Relaxed structures: Pm-3m PrB6(111) on R-3c Ti2O3(0001)

3 cells of PrB6(111) on 4 of Ti2O3(0001), with [11-2] along [1-210]; the film is strained by +0.5% and +0.5% in the plane and −0.4% along its normal. The learned potential PET-MAD placed the film on the substrate, for up to three pairs of terminations. DFT then relaxed up to 6 Å on each side of the interface, with the rest of the substrate held and the rest of the film rigid, and the same atoms of each slab alone.

The interface (90 B, 72 O, 15 Pr and 48 Ti atoms), relaxed in r2SCAN+rVV10:
225
Lattice="10.1801 0 0 -5.09 8.8162 0 0 0 38.4" pbc="T T F"
Ti 2.548 1.467 6.793
Ti 7.638 1.467 6.793
Ti 0.003 5.875 6.793
Ti 5.093 5.875 6.793
O -0.802 1.516 7.293
O 4.287 1.516 7.293
O 1.632 2.947 7.284
O 6.723 2.947 7.284
O -0.827 4.346 7.287
O 4.263 4.346 7.287
O -3.348 5.924 7.293
O 1.743 5.924 7.293
O -0.913 7.355 7.284
O 4.178 7.355 7.284
O -3.372 8.754 7.287
O 1.718 8.754 7.287
Ti 2.546 4.401 8.329
Ti 7.636 4.401 8.329
Ti 0.001 8.809 8.329
Ti 5.091 8.809 8.329
Ti 0.002 2.942 8.471
Ti 5.091 2.942 8.471
Ti -2.544 7.35 8.471
Ti 2.547 7.35 8.471
O 0.798 1.437 9.562
O 5.888 1.437 9.562
O -1.696 2.998 9.567
O 3.394 2.998 9.567
O 0.9 4.373 9.569
O 5.99 4.373 9.569
O -1.747 5.846 9.562
O 3.343 5.846 9.562
O -4.241 7.406 9.567
O 0.849 7.406 9.567
O -1.645 8.782 9.569
O 3.445 8.782 9.569
Ti 2.545 1.466 10.585
Ti 7.635 1.466 10.585
Ti 0 5.875 10.585
Ti 5.09 5.875 10.585
Ti 2.545 4.406 10.856
Ti 7.635 4.406 10.856
Ti 0 8.814 10.856
Ti 5.09 8.814 10.856
O 1.744 0.083 11.874
O 6.834 0.083 11.874
O 4.146 1.469 11.874
O 9.236 1.469 11.874
O 1.744 2.856 11.874
O 6.834 2.856 11.874
O -0.801 4.491 11.874
O 4.289 4.491 11.874
O 1.601 5.878 11.874
O 6.691 5.878 11.874
O -0.801 7.264 11.874
O 4.289 7.264 11.874
Ti 0 2.939 12.866
Ti 5.09 2.939 12.866
Ti -2.545 7.347 12.866
Ti 2.545 7.347 12.866
Ti 2.545 1.469 13.177
Ti 7.635 1.469 13.177
Ti 0 5.878 13.177
Ti 5.09 5.878 13.177
O 0.801 1.552 14.169
O 5.891 1.552 14.169
O -1.601 2.939 14.169
O 3.489 2.939 14.169
O 0.801 4.326 14.169
O 5.891 4.326 14.169
O -1.744 5.96 14.169
O 3.346 5.96 14.169
O -4.146 7.347 14.169
O 0.944 7.347 14.169
O -1.744 8.734 14.169
O 3.346 8.734 14.169
Ti 5.103 0.004 15.143
Ti 2.541 4.394 15.14
Ti 7.624 4.417 15.144
Ti 0.001 0.001 15.157
Ti 0.018 2.925 15.476
Ti 5.092 2.939 15.477
Ti -2.564 7.337 15.475
Ti 2.546 7.37 15.474
O 4.26 1.377 16.428
O 1.797 3.015 16.45
O 6.861 2.995 16.425
O 4.152 4.438 16.422
O 1.762 5.806 16.449
O 6.797 5.752 16.45
O 1.646 0.014 16.466
O 6.669 0.048 16.453
O 9.345 1.417 16.464
O -0.946 4.388 16.451
O -0.819 7.444 16.453
O 4.281 7.383 16.466
Ti 0 5.88 17.415
Ti 2.611 1.497 17.562
Ti 7.578 1.508 17.56
Ti 5.071 5.811 17.557
Ti 0.003 0.002 17.664
Ti 5.052 0.101 17.787
Ti 7.573 4.326 17.784
Ti 2.648 4.392 17.784
O 8.481 0.12 18.628
O 0.956 1.414 18.627
O 0.862 4.538 18.554
O -1.596 5.801 18.561
O 0.731 7.301 18.569
O 5.832 7.28 18.626
O 5.996 1.556 18.738
O 3.428 2.86 18.74
O 5.845 4.411 18.718
O -1.636 2.932 18.986
O 3.37 5.932 18.983
O -1.739 8.767 18.984
Ti 0.213 2.973 19.285
Ti -2.629 7.147 19.28
Ti 2.417 7.513 19.279
Ti 5.084 2.941 19.731
B 6.312 0.785 21.297
B 1.195 2.094 21.34
B 2.59 2.924 21.296
B 1.164 3.749 21.292
B 6.308 5.084 21.3
B -2.448 5.906 21.293
B 6.287 6.712 21.327
B 1.218 7.964 21.309
B 2.642 8.797 21.328
Pr 3.421 0.11 21.767
Pr 8.329 2.921 21.753
Pr 3.468 5.763 21.758
B 0.48 0.86 22.125
B 5.586 2.036 22.068
B 4.038 2.935 22.067
B 5.595 3.831 22.076
B 0.475 4.999 22.101
B -1.022 5.88 22.103
B 0.487 6.732 22.103
B 5.572 7.942 22.121
B 4.07 8.808 22.118
B 4.566 2.057 23.548
B 6.086 2.93 23.546
B 4.561 3.811 23.545
B 9.645 0.869 23.575
B -0.53 4.995 23.564
B 0.997 5.862 23.562
B -0.524 6.752 23.562
B 4.565 7.93 23.577
B -4.097 8.81 23.576
Pr 6.764 -0.001 24.018
Pr 1.683 2.949 24.012
Pr 6.775 5.872 24.009
B 2.358 0.001 24.526
B 3.887 0.883 24.518
B 8.966 2.051 24.526
B 7.438 2.936 24.522
B -1.211 3.816 24.521
B 3.889 4.983 24.523
B 2.356 5.866 24.523
B 3.885 6.747 24.525
B -1.201 7.932 24.522
B 2.873 0.881 25.957
B 7.951 2.06 25.956
B -0.699 2.935 25.951
B 7.955 3.818 25.956
B 2.868 4.992 25.956
B 4.393 5.867 25.957
B 2.868 6.753 25.952
B -2.222 7.934 25.952
B -0.695 8.813 25.955
Pr 5.072 2.935 26.41
Pr -0.018 5.873 26.41
Pr 5.072 8.812 26.41
B 7.271 0.876 26.919
B 2.189 2.06 26.92
B 0.666 2.93 26.92
B 2.181 3.815 26.919
B 7.28 4.999 26.92
B 5.756 5.869 26.92
B -2.909 6.754 26.919
B 2.19 7.938 26.92
B 0.666 8.807 26.92
B 6.257 0.876 28.361
B 1.17 2.053 28.361
B 2.695 2.937 28.362
B 1.167 3.815 28.361
B 6.26 4.991 28.361
B -2.395 5.876 28.362
B 6.257 6.753 28.361
B 1.17 7.93 28.361
B 2.695 8.814 28.362
Pr 8.466 2.928 28.776
Pr 3.376 5.867 28.776
Pr -1.714 8.806 28.776
B 0.483 0.864 29.331
B 5.572 2.065 29.331
B 4.068 2.935 29.333
B 5.573 3.802 29.331
B 0.482 5.004 29.331
B -1.022 5.873 29.333
B 0.483 6.741 29.331
B 5.572 7.943 29.331
B 4.068 8.812 29.333
B 9.665 0.855 30.816
B 4.575 2.071 30.812
B 6.068 2.934 30.812
B 4.575 3.794 30.816
B -0.515 5.009 30.812
B 0.978 5.873 30.812
B -0.515 6.732 30.816
B 4.575 7.948 30.812
B -4.112 8.812 30.812
Pr 1.67 2.927 31.13
Pr 6.76 5.866 31.13
Pr 1.67 8.804 31.13
B 3.844 0.8 31.54
B 8.93 2.127 31.538
B 7.534 2.934 31.536
B -1.246 3.739 31.54
B 3.84 5.066 31.538
B 2.444 5.872 31.536
B 3.844 6.678 31.54
B -1.25 8.004 31.538
B -2.646 8.811 31.536

The strained slab of Pm-3m PrB6(111) alone (90 B and 15 Pr atoms), relaxed in r2SCAN+rVV10:
105
Lattice="10.1801 0 0 -5.09 8.8162 0 0 0 24" pbc="T T F"
B 6.298 0.804 6.885
B 1.208 2.121 6.893
B 2.614 2.93 6.885
B 1.208 3.743 6.885
B 6.298 5.06 6.893
B -2.476 5.869 6.886
B 6.298 6.682 6.885
B 1.208 7.999 6.893
B 2.614 8.808 6.886
Pr 8.457 2.92 7.375
Pr 3.367 5.859 7.375
Pr -1.723 8.798 7.375
B 0.485 0.868 7.667
B 5.574 2.057 7.658
B 4.061 2.93 7.658
B 5.575 3.806 7.667
B 0.485 4.996 7.658
B -1.029 5.868 7.658
B 0.485 6.745 7.667
B 5.575 7.935 7.658
B 4.061 8.807 7.658
B 9.647 0.869 9.121
B 4.561 2.048 9.121
B 6.087 2.927 9.121
B 4.557 3.808 9.121
B -0.528 4.987 9.121
B 0.997 5.866 9.121
B -0.533 6.747 9.121
B 4.561 7.926 9.121
B -4.093 8.805 9.121
Pr 6.774 0.003 9.647
Pr 1.684 2.942 9.647
Pr 6.774 5.881 9.647
B 3.885 0.875 10.095
B 8.972 2.04 10.095
B 7.438 2.928 10.095
B -1.205 3.813 10.095
B 3.882 4.979 10.095
B 2.348 5.867 10.095
B 3.885 6.752 10.095
B -1.208 7.917 10.095
B -2.742 8.805 10.095
B 2.865 0.873 11.527
B 7.952 2.049 11.527
B -0.699 2.926 11.526
B 7.955 3.812 11.527
B 2.861 4.987 11.527
B 4.391 5.865 11.526
B 2.865 6.75 11.527
B -2.229 7.926 11.527
B -0.699 8.804 11.526
Pr 5.068 2.927 11.983
Pr -0.022 5.866 11.983
Pr 5.069 8.805 11.983
B 7.267 0.869 12.492
B 2.186 2.053 12.492
B 0.662 2.922 12.492
B 2.177 3.808 12.492
B 7.276 4.991 12.492
B 5.752 5.861 12.492
B -2.913 6.747 12.492
B 2.186 7.93 12.492
B 0.662 8.8 12.492
B 6.253 0.868 13.934
B 1.167 2.045 13.934
B 2.691 2.929 13.935
B 1.163 3.807 13.934
B 6.257 4.984 13.934
B -2.399 5.868 13.935
B 6.253 6.746 13.934
B 1.167 7.923 13.934
B 2.691 8.807 13.935
Pr 8.463 2.921 14.348
Pr 3.373 5.859 14.348
Pr -1.717 8.798 14.348
B 0.479 0.856 14.903
B 5.568 2.058 14.904
B 4.064 2.927 14.906
B 5.569 3.795 14.903
B 0.478 4.996 14.904
B -1.026 5.866 14.906
B 0.479 6.734 14.903
B 5.568 7.935 14.904
B 4.064 8.805 14.906
B 9.662 0.847 16.389
B 4.571 2.063 16.385
B 6.064 2.927 16.385
B 4.572 3.786 16.389
B -0.519 5.002 16.385
B 0.974 5.866 16.385
B -0.518 6.725 16.389
B 4.571 7.941 16.385
B -4.116 8.804 16.385
Pr 1.667 2.919 16.703
Pr 6.757 5.858 16.703
Pr 1.667 8.797 16.703
B 3.84 0.793 17.113
B 8.927 2.119 17.111
B 7.531 2.926 17.108
B -1.25 3.732 17.113
B 3.837 5.058 17.111
B 2.44 5.865 17.108
B 3.84 6.67 17.113
B -1.253 7.997 17.111
B -2.65 8.804 17.108
